Relaxed point defects in Zr3Ge (P42/n)

Each is one defect in a periodic cell, named by the atoms that it adds and removes. Nearby atoms may have rearranged, and its site needn't be the most stable one. Unless it was free, the lattice is the bulk crystal's, which may come from another functional.

One interstitial Be atom (BeGe16Zr48), relaxed in r2SCAN with the lattice free:
65
Lattice="-0.016 -0.0721 -11.0086 -11.0906 0.0174 5.4881 0.0107 11.1101 -5.4311" pbc="T T T"
Ge -0.528 8.73 -13.923
Zr -3.092 9.834 -13.532
Zr -0.449 4.698 -12.345
Zr -4.348 8.012 -11.122
Zr -1.249 8.611 -11.105
Ge -2.332 6.032 -10.789
Ge -3.246 10.593 -10.73
Zr -7.403 7.102 -9.848
Zr -9.233 9.509 -9.757
Zr -0.811 0.335 -9.557
Zr -4.785 5.156 -9.577
Zr -5.939 10.337 -9.597
Zr -3.979 1.839 -9.447
Zr -1.607 3.653 -9.44
Zr -8.658 4.285 -8.433
Ge -5.078 7.864 -8.415
Ge -0.513 8.806 -8.399
Zr -2.478 6.792 -8.078
Ge -6.054 3.236 -8.037
Zr -3.097 9.874 -8.034
Zr -9.43 7.133 -7.464
Zr -6.343 5.914 -6.907
Zr -7.229 9.206 -6.924
Zr -10.299 10.672 -6.85
Zr -5.175 0.775 -6.823
Zr -0.426 4.739 -6.835
Zr -1.868 1.563 -6.683
Zr -3.719 3.95 -6.65
Ge -7.884 0.502 -5.683
Ge -8.822 5.028 -5.713
Zr -4.383 8.059 -5.623
Zr -1.276 8.65 -5.603
Be -9.746 8.36 -5.493
Zr -9.904 2.45 -5.335
Zr -6.79 3.07 -5.332
Ge -2.367 6.069 -5.29
Ge -3.248 10.628 -5.226
Zr -7.463 7.202 -4.293
Zr -10.759 6.308 -4.153
Zr -4.806 5.193 -4.062
Zr -5.909 10.404 -4.062
Zr -0.825 0.405 -4.038
Zr -3.992 1.863 -3.955
Zr -1.619 3.684 -3.955
Zr -9.096 9.828 -3.832
Zr -8.029 1.213 -2.884
Zr -8.64 4.351 -2.931
Ge -5.066 7.894 -2.917
Zr -2.489 6.805 -2.576
Ge -10.595 2.288 -2.544
Ge -6.071 3.25 -2.535
Zr -9.508 7.429 -1.538
Zr -6.325 5.949 -1.395
Zr -7.116 9.286 -1.418
Zr -5.189 0.789 -1.331
Zr -10.345 10.774 -1.317
Zr -1.887 1.611 -1.17
Zr -3.703 3.988 -1.171
Ge -7.865 0.54 -0.184
Ge -8.802 5.035 -0.233
Zr -9.898 2.467 0.168
Zr -6.758 3.112 0.174
Zr -10.782 6.32 1.251
Zr -8.011 1.328 2.641
Ge -10.621 2.353 2.969
